Relaxed point defects in GaAlN2 (Pna21)

Each is one defect in a periodic cell, named by the atoms that it adds and removes. Nearby atoms may have rearranged, and its site needn't be the most stable one. Unless it was free, the lattice is the bulk crystal's, which may come from another functional.

Al in place of one N atom (Al17Ga16N31, charge +5, atomic moments summing to 0.4 μB), loosely relaxed in r2SCAN:
64
Lattice="-5.4444 -6.2825 5.0919 5.4444 -6.2825 5.0919 -5.4444 6.2825 5.0919" pbc="T T T"
Ga -0.621 -0.97 2.592
N -0.437 -3.879 4.447
N -3.195 0.753 4.422
N -3.278 -2.278 4.51
N -0.519 -0.797 4.493
N -3.23 -5.529 4.648
Ga -2.238 -3.798 5.006
Al -5.073 3.877 5.048
Ga 0.441 -5.498 5.07
Ga 3.096 -3.927 5.072
Al -5.077 -2.307 5.056
Al 0.435 -2.331 5.052
Al -2.332 -0.756 5.091
Ga -4.975 0.786 5.116
Ga -2.316 2.33 5.098
Al -3.408 -5.465 6.608
N -5.047 -2.395 6.946
N 0.432 -2.326 6.926
N -5.05 3.888 6.947
N 3.092 -7.018 6.961
N -2.331 -6.935 7.021
N 0.419 -5.456 7.049
N 3.143 -3.967 7.03
N -2.356 -0.771 6.966
N -4.989 0.823 7.041
N -2.294 2.346 7.037
N -2.27 -4.055 7.085
Ga -0.357 -7.171 7.489
Al -0.377 -3.821 7.498
Al 2.234 -5.488 7.641
Ga -0.546 -0.811 7.565
Al -3.198 0.79 7.627
Ga -3.217 -8.621 7.656
Ga 2.226 -8.631 7.664
Al -6.066 -3.724 7.697
Ga -3.219 -2.37 7.653
Ga -5.903 -0.758 7.662
Al -5.895 2.337 7.655
Al -1.788 -5.514 8.512
N -0.583 -4 9.419
N -0.517 -10.106 9.488
N -0.638 -6.998 9.495
N -5.901 -3.914 9.519
N -3.188 0.754 9.513
N -3.246 -8.597 9.594
N -8.72 -2.355 9.61
N -3.243 -2.317 9.592
N -0.566 -0.883 9.555
N -5.943 -0.833 9.613
Ga 0.258 -11.785 9.675
N -3.139 -5.535 9.72
Al -5.01 -2.373 10.139
Al -7.708 -0.892 10.135
Ga -5.001 -5.497 10.185
Al -2.348 -0.777 10.159
Al -2.378 -7.152 10.347
Ga -2.37 -3.834 10.346
N -5.007 -2.451 12.018
N -2.312 -7.045 12.197
N -5.004 -5.46 12.233
N -2.26 -3.949 12.259
Al -3.191 -5.496 12.73
Al -5.969 -3.901 12.672
Ga -3.228 -8.641 12.762

Al in place of one N atom (Al17Ga16N31, charge -1, atomic moments summing to 0.5 μB), loosely relaxed in r2SCAN:
64
Lattice="-5.4444 -6.2825 5.0919 5.4444 -6.2825 5.0919 -5.4444 6.2825 5.0919" pbc="T T T"
Ga -0.457 -0.831 2.572
N -0.41 -3.863 4.448
N -3.138 -2.315 4.352
N -3.171 -5.498 4.46
N -0.47 -0.836 4.522
N -3.154 0.719 4.463
Ga -5.004 -5.45 5.104
Ga 0.485 -5.447 5.121
Ga -2.261 -3.892 5.11
Ga 3.204 -3.929 5.095
Al 0.458 -2.353 5.125
Al -2.274 -0.818 5.108
Ga -4.998 0.73 5.118
Ga -2.323 2.352 5.117
Al -4.993 3.927 5.1
Al -4.954 -2.304 6.885
N -2.384 -7.04 6.995
N 3.181 -6.993 6.988
N 0.447 -2.392 7.006
N -2.198 -0.725 6.998
N -2.306 2.316 7.043
N -5.029 3.888 6.984
N -4.981 -5.522 7.072
N 0.521 -5.464 7.056
N -2.1 -4.047 7.059
N 3.131 -4.013 7.066
N -4.973 0.891 7.073
Ga 2.299 -8.634 7.501
Ga -0.519 -7.022 7.506
Al -3.177 -5.469 7.646
Al -3.185 0.749 7.643
Ga -3.208 -8.649 7.668
Al 2.25 -5.539 7.673
Al -0.368 -3.95 7.663
Ga -0.4 -0.763 7.657
Al -5.89 2.383 7.66
Al -6.033 -4.146 7.763
Ga -2.95 -2.412 7.801
Ga -6.062 -0.628 7.807
N -0.493 -10.256 9.357
N -0.534 -7.055 9.446
N -3.146 -5.525 9.525
N -0.386 -3.902 9.545
N -3.144 0.739 9.53
N -3.2 -8.605 9.628
N -5.912 -3.937 9.616
N -8.649 -2.308 9.597
N -0.452 -0.814 9.613
Al 0.43 -8.661 9.709
N -3.105 -2.326 9.777
N -5.987 -0.73 9.778
Al -4.992 -2.331 10.083
Al -2.263 -7.063 10.188
Ga -4.96 -5.529 10.203
Ga -2.209 -3.972 10.22
Al -7.784 -0.758 10.228
Al -2.229 -0.752 10.212
N -2.417 -6.954 12.073
N -4.954 -5.442 12.126
N -5.039 -2.389 12.054
N -2.216 -3.987 12.158
Al -5.948 -3.957 12.598
Ga -3.151 -8.621 12.727
Al -3.212 -5.445 12.758

Al in place of one N atom (Al17Ga16N31, charge -3, atomic moments summing to 0.6 μB), loosely relaxed in r2SCAN:
64
Lattice="-5.4444 -6.2825 5.0919 5.4444 -6.2825 5.0919 -5.4444 6.2825 5.0919" pbc="T T T"
Ga -0.475 -0.834 2.57
N -3.133 -2.314 4.271
N -0.406 -3.865 4.435
N -3.19 0.73 4.432
N -0.467 -0.858 4.508
Al -4.977 -2.348 4.752
Ga 0.459 -5.466 5.116
Ga -5.008 -5.432 5.133
Ga -2.283 -3.893 5.061
Ga 3.195 -3.932 5.097
Al 0.453 -2.361 5.12
Al -2.291 -0.805 5.058
Ga -5.007 0.714 5.134
Ga -2.349 2.327 5.142
Al -5.015 3.927 5.088
N -2.085 -4.172 6.948
N -2.116 -0.522 6.874
N -2.404 -7.044 6.99
N 3.179 -6.959 7.001
Al -4.717 -2.367 7.024
N 0.48 -2.394 6.99
N -5.05 3.889 6.969
N -5.003 -5.56 7.085
N 0.508 -5.459 7.056
N 3.14 -4.009 7.059
N -4.97 0.943 7.068
N -2.32 2.346 7.07
Ga 2.251 -8.637 7.379
Ga -0.538 -7.025 7.523
Al -3.21 -5.466 7.629
Al -3.194 0.767 7.63
Ga -3.23 -8.638 7.66
Al 2.242 -5.516 7.659
Al -0.415 -3.924 7.654
Ga -0.42 -0.782 7.668
Ga -5.968 -0.675 7.726
Al -5.901 2.392 7.656
Al -5.986 -4.084 7.756
Ga -2.655 -2.34 7.865
N -0.487 -10.216 9.399
N -0.55 -7.07 9.463
N -3.165 -5.532 9.519
N -0.393 -3.921 9.546
N -3.154 0.733 9.524
N -8.635 0.765 9.529
N -3.211 -8.605 9.62
N -8.664 -2.314 9.599
N -0.454 -0.791 9.635
N -5.967 -3.99 9.656
N -6.009 -0.736 9.741
N -3.182 -2.334 10.039
Al -5.053 -2.362 10.06
Al -2.277 -7.065 10.178
Ga -4.99 -5.544 10.224
Ga -2.226 -3.976 10.213
Al -7.791 -0.756 10.221
Al -2.246 -0.758 10.226
N -5.118 -2.387 12.05
N -2.373 -6.98 12.061
N -4.932 -5.441 12.151
N -2.209 -4.018 12.159
Al -5.954 -3.953 12.63
Ga -3.13 -8.631 12.725
Al -3.19 -5.471 12.75
